Relaxed structures from a DFT study of Cu on Ti's site in TiO2 (P42/mnm)

They can include metastable forms, forms that only their symmetry keeps from distorting, and reference structures, such as a clean host or a free molecule. Many lattices were held, and may come from another functional. Learned potentials proposed many of the starting structures, and made any amorphous part.

A supercell with the defect (1 Cu, 96 O and 47 Ti atoms, charge -2, net moment 1 μB), relaxed in HSE06:
144
Lattice="0 9.1924 8.8595 9.1924 0 -8.8595 0 9.1924 -8.8595" pbc="T T T"
O 7.778 7.781 -14.763
O 8.305 5.496 -13.294
O 5.488 8.299 -13.287
O 8.292 10.09 -13.264
Ti 6.906 11.5 -13.266
Ti 9.175 9.216 -11.869
Ti 9.157 4.564 -11.813
O 7.786 7.787 -11.801
Ti 4.555 9.167 -11.813
O 5.999 10.598 -11.81
O 7.785 12.384 -11.81
O 8.299 5.492 -10.331
Ti 6.914 6.914 -10.35
O 5.487 8.297 -10.333
O 3.707 10.086 -10.34
O 8.294 10.091 -10.325
Ti 6.861 11.495 -10.349
O 5.494 12.888 -10.341
O 8.296 14.675 -10.34
O 7.795 3.181 -8.862
Ti 4.623 4.627 -8.859
O 6.001 6 -8.859
O 3.183 7.794 -8.857
O 7.789 7.788 -8.859
Ti 4.619 9.203 -8.86
Ti 9.179 9.235 -8.863
O 5.989 10.596 -8.861
O 7.786 12.393 -8.86
Ti 9.151 13.739 -8.86
Ti 6.996 2.205 -7.397
O 5.492 3.702 -7.382
O 3.711 5.481 -7.378
O 8.3 5.487 -7.385
Ti 2.296 6.881 -7.412
Ti 6.912 6.912 -7.372
O 5.491 8.298 -7.389
O 3.705 10.081 -7.375
O 8.29 10.093 -7.398
Ti 2.291 11.472 -7.41
O 5.487 12.894 -7.373
O 8.3 14.677 -7.375
Ti 6.908 16.092 -7.411
O 8.298 0.895 -7.347
O 0.96 8.231 -7.257
Ti 6.905 11.462 -7.349
Ti 0.053 9.118 -5.959
O 6.001 1.394 -5.903
O 3.193 3.189 -5.91
O 7.798 3.192 -5.901
Ti 4.647 4.544 -5.945
Ti 9.178 4.569 -5.907
O 1.422 5.963 -5.888
O 6.002 5.999 -5.909
O 3.228 7.769 -5.887
O 7.786 7.786 -5.917
Ti 4.554 9.151 -5.901
O 1.409 10.604 -5.901
O 6 10.599 -5.911
O 3.198 12.394 -5.882
O 7.784 12.383 -5.911
Ti 4.592 13.764 -5.922
O 5.988 15.184 -5.882
Ti 6.867 16.062 -4.453
Ti 2.298 2.302 -4.41
O 5.5 3.691 -4.439
O 3.702 5.488 -4.425
O 8.3 5.488 -4.432
Ti 2.351 6.847 -4.408
Ti 6.874 6.875 -4.411
O 0.895 8.293 -4.413
O 5.497 8.305 -4.425
O 3.695 10.078 -4.434
O 8.294 10.089 -4.446
Ti 2.291 11.49 -4.445
Ti 6.853 11.544 -4.445
O 0.893 12.895 -4.427
O 5.49 12.894 -4.433
O 3.691 14.691 -4.42
O 3.203 3.198 -2.977
O 5.992 5.988 -2.977
O 7.782 7.778 -2.957
Ti 4.637 9.237 -2.954
O 5.964 10.613 -2.971
O 7.771 12.42 -2.972
Ti 0.02 13.825 -2.951
O 1.394 15.192 -2.956
O 6 15.194 -2.95
O 3.191 16.989 -2.958
Ti 4.578 4.601 -2.941
O 1.405 6 -2.948
O 3.19 7.784 -2.949
Ti 9.13 9.244 -2.901
O 1.404 10.598 -2.946
O 3.19 12.385 -2.949
Ti 4.553 13.827 -2.913
O 8.233 10.151 -1.603
O 0.891 3.706 -1.484
O 3.705 5.486 -1.485
Ti 2.248 6.947 -1.505
Ti 6.901 6.911 -1.451
O 0.9 8.294 -1.464
O 5.485 8.301 -1.484
O 3.701 10.086 -1.471
Ti 2.307 11.501 -1.477
O 0.893 12.897 -1.474
O 5.483 12.902 -1.482
O 3.703 14.682 -1.478
Ti 2.196 16.174 -1.46
O 0.895 17.488 -1.511
Ti 2.286 2.292 -1.448
Ti 6.896 11.492 -1.445
Cu 0 0 0
O 1.475 1.474 0
O 3.214 3.213 0
Ti 0.033 4.633 0.002
Ti 4.574 4.623 0.005
O 1.403 5.992 0.001
O 5.978 5.976 -0.001
O 7.718 7.717 0
O 3.199 7.789 0.001
Ti 4.567 9.17 0.003
O 1.402 10.595 0.001
O 6.011 10.589 -0.002
O 3.188 12.38 0
O 1.398 15.203 0.002
O 0.895 3.708 1.48
O 3.7 5.491 1.481
Ti 2.274 6.932 1.491
O 0.901 8.293 1.469
O 5.483 8.296 1.48
O 3.706 10.086 1.474
Ti 2.305 11.498 1.482
O 0.893 12.892 1.471
O 1.405 10.597 2.945
O 1.405 5.999 2.951
O 3.191 7.785 2.951
Ti 0.024 9.179 3.015
Ti 4.643 9.226 2.954
Ti 0.038 13.826 2.955
Ti 2.312 6.886 4.408
O 0.897 8.293 4.405
O 3.704 10.084 4.427
O 0.887 12.887 4.435
O 1.413 10.601 5.901
